Relaxed structures: P4/mmm NbRu(101) on Im-3m W(100)

3 cells of NbRu(101) on 4 of W(100), with [10-1] along [01-1]; the film is strained by −2.0% and −2.0% in the plane and +2.5% along its normal. The learned potential PET-MAD placed the film on the substrate, for up to three pairs of terminations. DFT then relaxed up to 6 Å on each side of the interface, with the rest of the substrate held and the rest of the film rigid, and the same atoms of each slab alone.

The interface (18 Nb, 18 Ru and 32 W atoms), relaxed in r2SCAN+rVV10:
68
Lattice="3.1589 3.1589 0 -6.3177 6.3177 0 0 0 38.4" pbc="T T F"
W -1.573 1.579 6.875
W -4.732 4.738 6.875
W -1.573 4.738 6.875
W -4.732 7.897 6.875
W -3.156 3.159 8.27
W 0.002 3.159 8.27
W -6.315 6.318 8.27
W -3.156 6.318 8.27
W -1.579 1.58 9.92
W 1.58 1.579 9.92
W -4.738 4.738 9.92
W -1.579 4.738 9.92
W 0 0 11.464
W -3.159 3.159 11.464
W 0 3.159 11.464
W -3.159 6.318 11.464
W 1.585 1.585 13.061
W -1.589 4.729 13.056
W 1.577 4.736 13.061
W -1.581 7.895 13.061
W 0.023 0.023 14.637
W -0.007 3.15 14.626
W -3.168 6.311 14.626
W -0.025 6.292 14.608
W 1.646 1.646 16.216
W -1.63 4.687 16.197
W 1.559 4.732 16.23
W -1.586 7.876 16.23
W -0.122 6.196 17.706
W 0.269 0.269 17.81
W -0.102 3.086 17.78
W -3.231 6.215 17.78
Ru -1.871 4.446 19.412
Nb 2.361 2.361 19.919
Nb 0.614 4.742 19.888
Nb -1.575 6.932 19.888
Ru -0.085 1.912 20.174
Ru -4.406 6.233 20.174
Nb -1.239 3.087 22.166
Nb -3.231 5.08 22.166
Ru 1.42 3.536 22.301
Ru -0.669 5.65 22.271
Ru -2.782 7.738 22.301
Nb 0.885 0.886 22.367
Ru -0.153 1.991 24.451
Ru -2.245 4.074 24.456
Ru -4.328 6.165 24.451
Nb 0.409 4.628 24.619
Nb -1.69 6.726 24.619
Nb 2.515 2.515 24.663
Nb 1.286 1.289 26.896
Nb -0.82 3.394 26.896
Ru 1.812 3.921 26.896
Nb -2.926 5.5 26.896
Ru -0.294 6.027 26.896
Ru -2.4 8.133 26.896
Nb 2.961 2.961 29.174
Nb 0.855 5.066 29.174
Nb -1.251 7.172 29.174
Ru 0.339 2.443 29.314
Ru -1.767 4.549 29.314
Ru -3.873 6.655 29.314
Ru 1.915 4.028 31.308
Ru -0.191 6.133 31.308
Ru -2.297 8.239 31.308
Nb 1.386 1.392 31.569
Nb -0.72 3.497 31.569
Nb -2.826 5.603 31.569

The strained slab of P4/mmm NbRu(101) alone (18 Nb and 18 Ru atoms), relaxed in r2SCAN+rVV10:
36
Lattice="3.1589 3.1589 0 -6.3177 6.3177 0 0 0 25.6" pbc="T T F"
Nb 2.569 2.57 6.946
Nb 0.464 4.676 6.946
Nb -1.642 6.782 6.946
Ru -0.064 2.043 7.208
Ru -2.17 4.148 7.208
Ru -4.276 6.254 7.208
Ru 1.496 3.602 9.178
Ru -0.61 5.708 9.178
Ru -2.716 7.814 9.178
Nb 0.986 0.986 9.373
Nb -1.12 3.092 9.374
Nb -3.226 5.198 9.374
Nb 2.866 2.866 11.552
Nb 0.76 4.972 11.552
Nb -1.346 7.078 11.552
Ru 0.27 2.375 11.785
Ru -1.836 4.481 11.785
Ru -3.942 6.587 11.785
Nb 1.361 1.361 13.957
Nb -0.745 3.467 13.957
Ru 1.887 3.993 13.957
Nb -2.851 5.573 13.957
Ru -0.219 6.099 13.957
Ru -2.325 8.205 13.957
Nb 0.93 5.139 16.235
Nb -1.176 7.245 16.235
Nb -3.282 9.351 16.235
Ru 0.414 2.515 16.376
Ru -1.692 4.621 16.376
Ru -3.798 6.727 16.376
Ru 1.99 4.1 18.37
Ru -0.116 6.206 18.37
Ru -2.222 8.312 18.37
Nb 1.461 1.464 18.631
Nb -0.645 3.57 18.631
Nb -2.751 5.676 18.631
